Relaxed structures: P4/mmm MnGa(001) on Fm-3m TiC(100)

5 cells of MnGa(001) on 4 of TiC(100), with [2-10] along [011]; the film is strained by −1.1% and −1.1% in the plane and +1.2% along its normal. The learned potential PET-MAD placed the film on the substrate, for up to three pairs of terminations. DFT then relaxed up to 6 Å on each side of the interface, with the rest of the substrate held and the rest of the film rigid, and the same atoms of each slab alone.

The interface (24 C, 20 Ga, 20 Mn and 24 Ti atoms), relaxed in r2SCAN+rVV10:
88
Lattice="6.1178 0 0 0 6.1178 0 0 0 40.32" pbc="T T F"
C 3.058 0 7.277
C 6.117 0 7.277
C 3.058 3.059 7.277
C 6.117 3.059 7.277
Ti 1.528 1.53 7.378
Ti 4.587 1.53 7.378
Ti 1.528 4.589 7.378
Ti 4.587 4.589 7.378
Ti 3.058 0.002 9.467
Ti 6.117 0.002 9.467
C 1.528 1.529 9.45
C 4.587 1.529 9.45
Ti 3.058 3.061 9.467
Ti 6.117 3.061 9.467
C 1.528 4.588 9.45
C 4.587 4.588 9.45
Ti 1.528 1.532 11.611
Ti 4.587 1.532 11.611
C 0 3.058 11.603
C 3.059 3.058 11.603
Ti 1.528 4.591 11.611
Ti 4.587 4.591 11.611
C 0 6.117 11.603
C 3.059 6.117 11.603
Ti 3.063 0.006 13.75
Ti 6.112 0.006 13.75
Ti 3.064 3.055 13.75
Ti 6.112 3.054 13.75
C 1.529 1.531 13.784
C 4.588 1.531 13.775
C 1.529 4.59 13.786
C 4.588 4.59 13.784
Ti 1.529 4.59 15.831
Ti 1.529 1.531 15.892
Ti 4.588 1.531 15.892
C 0.002 3.078 15.947
C 3.041 3.063 15.947
Ti 4.588 4.59 15.892
C 0.017 6.116 15.947
C 3.055 6.101 15.947
Ti 0.013 0.07 18
Ti 3.044 2.993 18
Ti 6.049 3.074 18
Ti 3.126 6.106 18
C 4.587 1.531 18.075
C 1.529 1.531 18.316
C 4.587 4.59 18.317
C 1.529 4.59 18.739
Mn 4.587 1.531 20.115
Mn 1.899 0.304 20.19
Mn 1.158 2.76 20.19
Mn 3.36 4.22 20.19
Mn 5.815 4.961 20.19
Ga 0.264 0.917 21.992
Ga 2.792 2.146 21.993
Ga 5.201 3.327 21.992
Ga 1.528 4.59 22.049
Ga 3.973 5.854 21.993
Mn 2.135 0.312 23.845
Mn 4.587 1.532 23.84
Mn 0.921 2.751 23.845
Mn 3.367 3.984 23.845
Mn 5.807 5.197 23.845
Ga 0.305 0.92 25.675
Ga 2.752 2.143 25.675
Ga 5.199 3.367 25.675
Ga 1.528 4.59 25.675
Ga 3.975 5.814 25.675
Mn 2.14 0.308 27.517
Mn 4.587 1.531 27.517
Mn 0.916 2.755 27.517
Mn 3.364 3.979 27.517
Mn 5.811 5.202 27.517
Ga 0.305 0.92 29.36
Ga 2.752 2.143 29.36
Ga 5.199 3.367 29.36
Ga 1.528 4.59 29.36
Ga 3.975 5.814 29.36
Mn 2.14 0.308 31.202
Mn 4.587 1.531 31.202
Mn 0.916 2.755 31.202
Mn 3.364 3.979 31.202
Mn 5.811 5.202 31.202
Ga 0.305 0.92 33.045
Ga 2.752 2.143 33.045
Ga 5.199 3.367 33.045
Ga 1.528 4.59 33.045
Ga 3.975 5.814 33.045

The strained slab of P4/mmm MnGa(001) alone (20 Ga and 20 Mn atoms), relaxed in r2SCAN+rVV10:
40
Lattice="6.1178 0 0 0 6.1178 0 0 0 25.92" pbc="T T F"
Mn 2.143 0.306 6.511
Mn 4.59 1.53 6.511
Mn 0.919 2.753 6.511
Mn 3.367 3.977 6.511
Mn 5.814 5.2 6.511
Ga 0.308 0.918 8.354
Ga 2.755 2.142 8.354
Ga 5.202 3.365 8.354
Ga 1.531 4.589 8.354
Ga 3.978 5.812 8.354
Mn 2.143 0.306 10.196
Mn 4.59 1.53 10.196
Mn 0.919 2.753 10.196
Mn 3.367 3.977 10.196
Mn 5.814 5.2 10.196
Ga 0.308 0.918 12.039
Ga 2.755 2.142 12.039
Ga 5.202 3.365 12.039
Ga 1.531 4.589 12.039
Ga 3.978 5.812 12.039
Mn 2.143 0.306 13.881
Mn 4.59 1.53 13.881
Mn 0.919 2.753 13.881
Mn 3.367 3.977 13.881
Mn 5.814 5.2 13.881
Ga 0.308 0.918 15.724
Ga 2.755 2.142 15.724
Ga 5.202 3.365 15.724
Ga 1.531 4.589 15.724
Ga 3.978 5.812 15.724
Mn 2.143 0.306 17.566
Mn 4.59 1.53 17.566
Mn 0.919 2.753 17.566
Mn 3.367 3.977 17.566
Mn 5.814 5.2 17.566
Ga 0.308 0.918 19.409
Ga 2.755 2.142 19.409
Ga 5.202 3.365 19.409
Ga 1.531 4.589 19.409
Ga 3.978 5.812 19.409
